Relaxed surfaces of NiFe2 (I4/mmm)

Miller indices refer to the conventional cell with roughly a = 2.4 Å, c = 11.0 Å. A slab's termination, or an adsorbate's site, needn't be the most stable one. Unless it was free, the lattice is the bulk crystal's, which may come from another functional.

A (103) slab (12 Fe and 6 Ni atoms, net moment 33.5 μB), relaxed in PBEsol:
18
Lattice="2.4377 0 0 -1.2188 6.5845 0 0 0 24.3209" pbc="T T F"
Fe 0 1.737 7.126
Ni 1.219 3.918 7.116
Fe 0 6.084 7.073
Ni 1.219 2.509 9.112
Fe 0 4.673 9.097
Fe 0 0.347 9.152
Ni 1.219 1.169 11.149
Fe 0 3.331 11.121
Fe 1.219 5.592 11.169
Fe 0 1.979 13.152
Fe 1.219 4.24 13.2
Ni 0 6.401 13.172
Fe 0 0.639 15.169
Fe 1.219 2.898 15.224
Ni 0 5.062 15.209
Fe 1.219 1.487 17.248
Ni 0 3.653 17.204
Fe 1.219 5.834 17.195

A (101) slab (20 Fe and 10 Ni atoms, net moment 56.5 μB), relaxed in PBEsol:
30
Lattice="2.4377 0 0 0 11.2199 0 0 0 26.0371" pbc="T T F"
Ni 0 11.164 7.151
Fe 1.219 9.187 7.944
Fe 0 3.504 7.955
Fe 1.219 1.438 8.624
Fe 0 7.09 8.628
Ni 1.219 5.087 9.358
Ni 0 10.682 9.483
Fe 0 3.07 10.256
Fe 1.219 8.664 10.287
Fe 1.219 0.948 11.045
Fe 0 6.545 10.997
Ni 1.219 4.556 11.8
Ni 0 10.154 11.85
Fe 0 2.549 12.625
Fe 1.219 8.146 12.652
Fe 1.219 0.413 13.412
Fe 0 6.036 13.385
Ni 1.219 4.028 14.188
Ni 0 9.626 14.237
Fe 0 2.014 14.992
Fe 1.219 7.637 15.04
Fe 0 5.517 15.75
Fe 1.219 11.112 15.781
Ni 1.219 3.5 16.554
Ni 0 9.095 16.68
Fe 0 1.524 17.413
Fe 1.219 7.092 17.409
Fe 0 4.995 18.093
Fe 1.219 10.678 18.082
Ni 1.219 3.018 18.887

A (102) slab (20 Fe and 10 Ni atoms, net moment 56.3 μB), relaxed in PBEsol with the first 12 atoms held:
30
Lattice="2.4377 0 0 0 11.988 0 0 0 24.8873" pbc="T T F"
Fe 1.219 7.879 10.41
Fe 0 5.642 10.749
Ni 1.219 3.516 11.136
Fe 0 1.389 11.524
Fe 1.219 11.141 11.862
Ni 0 9.014 12.25
Fe 1.219 6.887 12.637
Fe 0 4.651 12.976
Ni 1.219 2.524 13.363
Fe 0 0.398 13.751
Fe 1.219 10.149 14.089
Ni 0 8.023 14.477
Fe 0 3.279 7.174
Fe 1.219 1.12 7.415
Ni 0 11.01 7.818
Fe 1.219 8.877 8.194
Fe 0 6.66 8.511
Ni 1.219 4.551 8.859
Fe 0 2.38 9.32
Fe 1.219 0.139 9.639
Ni 0 9.998 10.022
Fe 1.219 5.899 14.864
Fe 0 3.661 15.188
Ni 1.219 1.511 15.58
Fe 0 11.357 16.02
Fe 1.219 9.142 16.32
Ni 0 6.993 16.684
Fe 1.219 4.878 17.093
Fe 0 2.683 17.381
Ni 1.219 0.574 17.751

A (001) slab (6 Fe and 3 Ni atoms, net moment 16.5 μB), relaxed in PBEsol with the first 3 atoms held:
9
Lattice="2.4377 0 0 0 2.4377 0 0 0 28.7828" pbc="T T F"
Ni 1.219 1.219 12.546
Fe 0 0 14.331
Fe 1.219 1.219 16.237
Ni 0 0 7.14
Fe 1.219 1.219 8.85
Fe 0 0 10.759
Ni 0 0 18.024
Fe 1.219 1.219 19.812
Fe 0 0 21.689
